Relaxed structures from a DFT study of cyclo[C(CC)CCH(O)CHCHCH] adsorbed on Mo(111)

They can include metastable forms and reference structures, such as a clean host or a free molecule. Learned potentials proposed many of the starting structures, and made any amorphous part.

A slab (C8H4Mo84O), relaxed in rev-vdW-DF2 with the first 42 atoms held:
97
Lattice="11.7814 0 0 -5.8907 10.203 0 0 0 27.5" pbc="T T F"
Mo 9.257 0.486 6
Mo 1.683 1.943 6
Mo 5.891 3.401 6
Mo -1.683 4.859 6
Mo 2.525 6.316 6
Mo 6.732 7.774 6
Mo -0.841 9.231 6
Mo 6.732 0.972 6.909
Mo -0.841 2.429 6.909
Mo 3.366 3.887 6.909
Mo 7.574 5.344 6.909
Mo 0 6.802 6.909
Mo 4.208 8.26 6.909
Mo -3.366 9.717 6.909
Mo 0 0 7.818
Mo 4.208 1.458 7.818
Mo 8.415 2.915 7.818
Mo 0.842 4.373 7.818
Mo 5.049 5.83 7.818
Mo -2.525 7.288 7.818
Mo 1.683 8.745 7.818
Mo 9.257 0.486 8.727
Mo 1.683 1.943 8.727
Mo 5.891 3.401 8.727
Mo -1.683 4.859 8.727
Mo 2.525 6.316 8.727
Mo 6.732 7.774 8.727
Mo -0.841 9.231 8.727
Mo 6.732 0.972 9.636
Mo -0.841 2.429 9.636
Mo 3.366 3.887 9.636
Mo 7.574 5.344 9.636
Mo 0 6.802 9.636
Mo 4.208 8.26 9.636
Mo -3.366 9.717 9.636
Mo 0 0 10.545
Mo 4.208 1.458 10.545
Mo 8.415 2.915 10.545
Mo 0.842 4.373 10.545
Mo 5.049 5.83 10.545
Mo -2.525 7.288 10.545
Mo 1.683 8.745 10.545
Mo 9.257 0.476 11.466
Mo 1.684 1.932 11.479
Mo 5.881 3.414 11.462
Mo -1.68 4.853 11.456
Mo 2.527 6.314 11.471
Mo 6.729 7.776 11.461
Mo -0.851 9.235 11.46
Mo 7.576 5.34 12.342
Mo 6.727 0.972 12.386
Mo -0.843 2.419 12.393
Mo 3.367 3.878 12.407
Mo 0.006 6.788 12.393
Mo 4.203 8.251 12.391
Mo -3.371 9.703 12.42
Mo 8.396 2.922 13.248
Mo 4.197 1.449 13.306
Mo 0.843 4.346 13.299
Mo 5.072 5.846 13.34
Mo -2.519 7.265 13.27
Mo 1.636 8.751 13.285
Mo 5.882 10.189 13.308
Mo 9.233 0.54 14.244
Mo 5.885 3.378 14.237
Mo -1.689 4.846 14.199
Mo 2.524 6.272 14.243
Mo 6.79 7.757 14.233
Mo -0.875 9.198 14.229
Mo 1.67 1.912 14.278
Mo 6.723 0.979 15.016
Mo -0.887 2.446 15.029
Mo 3.388 3.891 15.042
Mo 7.597 5.279 15.046
Mo 0.021 6.76 15.016
Mo 4.018 8.283 15.019
Mo -3.32 9.74 15.101
Mo 0.865 4.327 15.745
Mo 4.206 1.472 15.764
Mo 5.185 5.904 15.841
Mo 1.607 8.761 15.759
Mo 5.907 10.163 15.795
Mo 8.384 2.958 15.899
Mo -2.493 7.152 15.933
C 5.708 7.994 16.149
C -4.78 8.418 16.568
C 7.599 6.083 17.117
C -4.046 7.498 17.44
O 8.363 3.799 17.617
H -1.162 5.016 17.938
C -1.994 5.726 17.934
C 8.385 5.146 18.045
C -2.855 7.989 18.086
C -1.783 7.076 18.246
H -2.751 9.048 18.325
H -0.789 7.443 18.512
H 8.017 5.16 19.094

A slab (C8H4Mo84O), relaxed in rev-vdW-DF2 with the first 42 atoms held:
97
Lattice="11.7814 0 0 -5.8907 10.203 0 0 0 27.5" pbc="T T F"
Mo 9.257 0.486 6
Mo 1.683 1.943 6
Mo 5.891 3.401 6
Mo -1.683 4.859 6
Mo 2.525 6.316 6
Mo 6.732 7.774 6
Mo -0.841 9.231 6
Mo 6.732 0.972 6.909
Mo -0.841 2.429 6.909
Mo 3.366 3.887 6.909
Mo 7.574 5.344 6.909
Mo 0 6.802 6.909
Mo 4.208 8.26 6.909
Mo -3.366 9.717 6.909
Mo 0 0 7.818
Mo 4.208 1.458 7.818
Mo 8.415 2.915 7.818
Mo 0.842 4.373 7.818
Mo 5.049 5.83 7.818
Mo -2.525 7.288 7.818
Mo 1.683 8.745 7.818
Mo 9.257 0.486 8.727
Mo 1.683 1.943 8.727
Mo 5.891 3.401 8.727
Mo -1.683 4.859 8.727
Mo 2.525 6.316 8.727
Mo 6.732 7.774 8.727
Mo -0.841 9.231 8.727
Mo 6.732 0.972 9.636
Mo -0.841 2.429 9.636
Mo 3.366 3.887 9.636
Mo 7.574 5.344 9.636
Mo 0 6.802 9.636
Mo 4.208 8.26 9.636
Mo -3.366 9.717 9.636
Mo 0 0 10.545
Mo 4.208 1.458 10.545
Mo 8.415 2.915 10.545
Mo 0.842 4.373 10.545
Mo 5.049 5.83 10.545
Mo -2.525 7.288 10.545
Mo 1.683 8.745 10.545
Mo 9.253 0.476 11.452
Mo 1.69 1.943 11.472
Mo 5.89 3.424 11.468
Mo -1.691 4.854 11.463
Mo 2.534 6.314 11.471
Mo 6.731 7.776 11.464
Mo -0.858 9.231 11.461
Mo 6.721 0.965 12.371
Mo -0.842 2.432 12.369
Mo 3.375 3.888 12.411
Mo 7.574 5.36 12.396
Mo -0.003 6.784 12.396
Mo 4.208 8.24 12.378
Mo -3.367 9.711 12.414
Mo 4.202 1.463 13.296
Mo 8.394 2.92 13.274
Mo 0.85 4.364 13.299
Mo -2.534 7.258 13.294
Mo 1.631 8.729 13.274
Mo 5.888 10.201 13.277
Mo 5.101 5.854 13.376
Mo 9.244 0.477 14.189
Mo 5.878 3.401 14.24
Mo -1.688 4.862 14.224
Mo 2.523 6.274 14.24
Mo 6.797 7.768 14.236
Mo -0.886 9.193 14.232
Mo 1.673 1.935 14.262
Mo 6.722 0.944 14.98
Mo -0.878 2.45 14.989
Mo 0.01 6.762 15.034
Mo 4.025 8.287 15.012
Mo 3.396 3.903 15.052
Mo -3.325 9.784 15.076
Mo 7.596 5.209 15.22
Mo 0.871 4.34 15.75
Mo -0.029 0.048 15.758
Mo 4.217 1.487 15.756
Mo 8.447 2.737 15.787
Mo 1.603 8.751 15.759
Mo 5.248 6.003 15.918
Mo -2.527 7.175 15.957
C 5.725 8.101 16.137
C -4.774 8.604 16.548
O 7.966 4.135 17.122
C 7.38 6.34 17.214
C -4.072 7.716 17.46
H -1.415 4.983 17.936
C -2.19 5.754 17.904
C 8.158 5.286 17.962
C -2.824 8.103 18.067
C -1.862 7.081 18.253
H -2.608 9.148 18.291
H -0.848 7.339 18.564
H 7.81 5.01 18.98

A slab (C8H4Mo84O), relaxed in rev-vdW-DF2 with the first 42 atoms held:
97
Lattice="11.7814 0 0 -5.8907 10.203 0 0 0 27.5" pbc="T T F"
Mo 9.257 0.486 6
Mo 1.683 1.943 6
Mo 5.891 3.401 6
Mo -1.683 4.859 6
Mo 2.525 6.316 6
Mo 6.732 7.774 6
Mo -0.841 9.231 6
Mo 6.732 0.972 6.909
Mo -0.841 2.429 6.909
Mo 3.366 3.887 6.909
Mo 7.574 5.344 6.909
Mo 0 6.802 6.909
Mo 4.208 8.26 6.909
Mo -3.366 9.717 6.909
Mo 0 0 7.818
Mo 4.208 1.458 7.818
Mo 8.415 2.915 7.818
Mo 0.842 4.373 7.818
Mo 5.049 5.83 7.818
Mo -2.525 7.288 7.818
Mo 1.683 8.745 7.818
Mo 9.257 0.486 8.727
Mo 1.683 1.943 8.727
Mo 5.891 3.401 8.727
Mo -1.683 4.859 8.727
Mo 2.525 6.316 8.727
Mo 6.732 7.774 8.727
Mo -0.841 9.231 8.727
Mo 6.732 0.972 9.636
Mo -0.841 2.429 9.636
Mo 3.366 3.887 9.636
Mo 7.574 5.344 9.636
Mo 0 6.802 9.636
Mo 4.208 8.26 9.636
Mo -3.366 9.717 9.636
Mo 0 0 10.545
Mo 4.208 1.458 10.545
Mo 8.415 2.915 10.545
Mo 0.842 4.373 10.545
Mo 5.049 5.83 10.545
Mo -2.525 7.288 10.545
Mo 1.683 8.745 10.545
Mo 6.716 7.777 11.449
Mo 9.251 0.475 11.472
Mo 1.688 1.944 11.467
Mo 5.896 3.397 11.468
Mo -1.677 4.848 11.46
Mo 2.515 6.33 11.479
Mo -0.837 9.238 11.473
Mo -3.357 9.729 12.337
Mo 6.727 0.96 12.405
Mo -0.841 2.414 12.396
Mo 3.365 3.902 12.406
Mo 7.574 5.316 12.366
Mo -0.004 6.806 12.417
Mo 4.189 8.265 12.396
Mo -2.537 7.273 13.235
Mo 4.21 1.458 13.28
Mo 8.424 2.908 13.3
Mo 0.837 4.372 13.305
Mo 5.039 5.837 13.296
Mo 5.887 10.202 13.305
Mo 1.669 8.75 13.357
Mo 6.738 7.752 14.081
Mo -1.697 4.842 14.227
Mo 9.278 0.453 14.277
Mo 1.688 1.96 14.252
Mo 5.865 3.424 14.25
Mo 2.567 6.34 14.288
Mo -0.906 9.175 14.301
Mo -0.825 2.393 15.034
Mo 3.353 3.924 15.047
Mo 7.573 5.309 15.031
Mo -0.01 6.735 15.047
Mo -3.435 9.731 15.014
Mo 6.774 1.052 15.078
Mo 4.254 8.273 15.105
Mo 4.223 1.476 15.762
Mo 8.457 2.883 15.766
Mo 0.823 4.36 15.759
Mo 5.108 5.908 15.784
Mo -2.648 7.207 15.847
Mo 1.517 8.795 15.83
Mo -5.811 10.16 15.801
C -0.311 9.88 16.35
C -1.695 9.73 16.617
C -3.962 8.815 16.934
O 5.557 7.666 16.954
C -2.573 8.827 17.397
C 7.628 6.504 17.556
C 6.858 7.811 17.602
H 7.054 5.58 17.736
C -2.812 6.493 18.077
C -2.019 7.662 18.052
H -2.376 5.553 18.42
H -0.984 7.659 18.394
H 6.622 8.133 18.639
